Relaxed structures from a DFT study of perovskite CaTiO3 with 1 Al for Ti and 1 Nb for Ti in 8 formula units; lowest arrangement found, stress-free

They can include metastable forms, forms that only their symmetry keeps from distorting, and reference structures, such as a clean host or a free molecule. Many lattices were held, and may come from another functional. Learned potentials proposed many of the starting structures, and made any amorphous part.

A crystal, started in the perovskite structure (1 Al, 8 Ca, 1 Nb, 24 O and 6 Ti atoms), loosely relaxed in PBEsol with the lattice free:
40
Lattice="7.6176 -0.0677 0.0002 -0.0677 7.6168 0.0042 0.0002 0.0041 7.5969" pbc="T T T"
O 1.428 1.676 0.013
Ca 3.91 3.619 0.034
Ca 0.141 3.781 0.017
O 5.35 5.425 0.009
Ca 3.905 7.37 0.006
O 3.798 1.56 1.523
O 6.039 -0.05 1.58
O 2.178 3.778 1.604
O 7.556 5.331 1.655
Ti 5.62 1.838 1.938
Ti 1.821 1.899 1.926
Ti 1.843 5.694 1.909
Ti 5.653 5.672 1.907
O 1.601 0 2.212
O 5.355 3.756 2.21
O 3.759 5.997 2.157
O -0.002 2.218 2.278
Ca 3.606 0.002 3.8
Ca 7.453 0.088 3.786
O 5.431 1.455 3.792
O 2.351 2.099 3.796
Ca 3.643 4.048 3.814
Ca 7.382 3.951 3.806
O 1.673 5.37 3.815
O 5.956 5.9 3.795
O 7.591 2.146 5.302
O 5.362 3.747 5.374
O 1.536 7.585 5.408
O 3.74 5.977 5.454
Nb 1.881 1.891 5.706
Ti 5.701 1.857 5.747
Al 1.843 5.697 5.704
Ti 5.649 5.655 5.706
O 6.019 -0.033 6.007
O 2.155 3.813 6.003
O 7.566 5.351 5.953
O 3.795 1.566 6.09
O 5.959 2.256 7.582
O 2.014 6.023 7.595
Ca 0.048 7.349 7.587

A crystal, started in the perovskite structure (AlCa8NbTi6O24), relaxed in PBEsol with the lattice free:
{"group": "P-1", "cell": {"a": 7.595, "b": 7.609, "c": 7.615, "alpha": 90.92, "beta": 90.0, "gamma": 90.05}, "sites": [["Al", "1c", 0, 0.5, 0], ["Ca", "2i", 0.2396, 0.2437, 0.2664], ["Ca", "2i", 0.2405, 0.2338, 0.7781], ["Ca", "2i", 0.2412, 0.7242, 0.7801], ["Ca", "2i", 0.2417, 0.7161, 0.2529], ["Nb", "1f", 0.5, 0, 0.5], ["O", "2i", 0.0295, 0.4672, 0.2487], ["O", "2i", 0.0313, 0.7492, 0.0345], ["O", "2i", 0.0471, 0.9635, 0.7482], ["O", "2i", 0.0486, 0.2487, 0.5335], ["O", "2i", 0.2485, 0.4763, 0.9671], ["O", "2i", 0.2497, 0.9644, 0.4392], ["O", "2i", 0.2513, 0.555, 0.5206], ["O", "2i", 0.2515, 0.0426, 0.0355], ["O", "2i", 0.4489, 0.2508, 0.545], ["O", "2i", 0.4506, 0.9521, 0.7496], ["O", "2i", 0.4671, 0.7519, 0.0475], ["O", "2i", 0.4678, 0.4547, 0.2512], ["Ti", "1a", 0, 0, 0], ["Ti", "1b", 0, 0, 0.5], ["Ti", "1d", 0.5, 0, 0], ["Ti", "1e", 0.5, 0.5, 0], ["Ti", "1g", 0, 0.5, 0.5], ["Ti", "1h", 0.5, 0.5, 0.5]]}

A crystal, started in the perovskite structure (AlCa8NbTi6O24), relaxed in r2SCAN+rVV10 with the lattice free:
{"group": "P-1", "cell": {"a": 7.606, "b": 7.614, "c": 7.62, "alpha": 90.75, "beta": 90.0, "gamma": 90.04}, "sites": [["Al", "1c", 0, 0.5, 0], ["Ca", "2i", 0.2393, 0.2453, 0.2638], ["Ca", "2i", 0.2401, 0.2363, 0.7774], ["Ca", "2i", 0.2409, 0.7247, 0.7788], ["Ca", "2i", 0.2411, 0.718, 0.2514], ["Nb", "1f", 0.5, 0, 0.5], ["O", "2i", 0.0269, 0.469, 0.2483], ["O", "2i", 0.0293, 0.7486, 0.0326], ["O", "2i", 0.0467, 0.9648, 0.7482], ["O", "2i", 0.0479, 0.2487, 0.5321], ["O", "2i", 0.248, 0.4772, 0.9704], ["O", "2i", 0.2497, 0.9644, 0.4401], ["O", "2i", 0.2513, 0.5539, 0.5191], ["O", "2i", 0.2514, 0.0401, 0.0359], ["O", "2i", 0.4495, 0.2508, 0.5451], ["O", "2i", 0.4513, 0.9519, 0.7496], ["O", "2i", 0.4691, 0.7519, 0.0476], ["O", "2i", 0.4702, 0.4545, 0.2511], ["Ti", "1a", 0, 0, 0], ["Ti", "1b", 0, 0, 0.5], ["Ti", "1d", 0.5, 0, 0], ["Ti", "1e", 0.5, 0.5, 0], ["Ti", "1g", 0, 0.5, 0.5], ["Ti", "1h", 0.5, 0.5, 0.5]]}

A crystal, started in the perovskite structure (AlCa8NbTi6O24), relaxed in LDA with the lattice free:
{"group": "P-1", "cell": {"a": 7.52, "b": 7.537, "c": 7.544, "alpha": 91.04, "beta": 90.01, "gamma": 90.05}, "sites": [["Al", "1c", 0, 0.5, 0], ["Ca", "2i", 0.2396, 0.2427, 0.2684], ["Ca", "2i", 0.2406, 0.232, 0.7794], ["Ca", "2i", 0.2412, 0.7232, 0.7816], ["Ca", "2i", 0.2417, 0.7142, 0.2534], ["Nb", "1f", 0.5, 0, 0.5], ["O", "2i", 0.0303, 0.4658, 0.2485], ["O", "2i", 0.0322, 0.749, 0.0358], ["O", "2i", 0.0487, 0.9621, 0.7481], ["O", "2i", 0.0502, 0.2488, 0.5348], ["O", "2i", 0.2482, 0.4757, 0.9663], ["O", "2i", 0.2493, 0.9638, 0.4366], ["O", "2i", 0.2513, 0.5571, 0.521], ["O", "2i", 0.2514, 0.0442, 0.0364], ["O", "2i", 0.4469, 0.2513, 0.5462], ["O", "2i", 0.4488, 0.9508, 0.7498], ["O", "2i", 0.4663, 0.752, 0.049], ["O", "2i", 0.4668, 0.4533, 0.251], ["Ti", "1a", 0, 0, 0], ["Ti", "1b", 0, 0, 0.5], ["Ti", "1d", 0.5, 0, 0], ["Ti", "1e", 0.5, 0.5, 0], ["Ti", "1g", 0, 0.5, 0.5], ["Ti", "1h", 0.5, 0.5, 0.5]]}
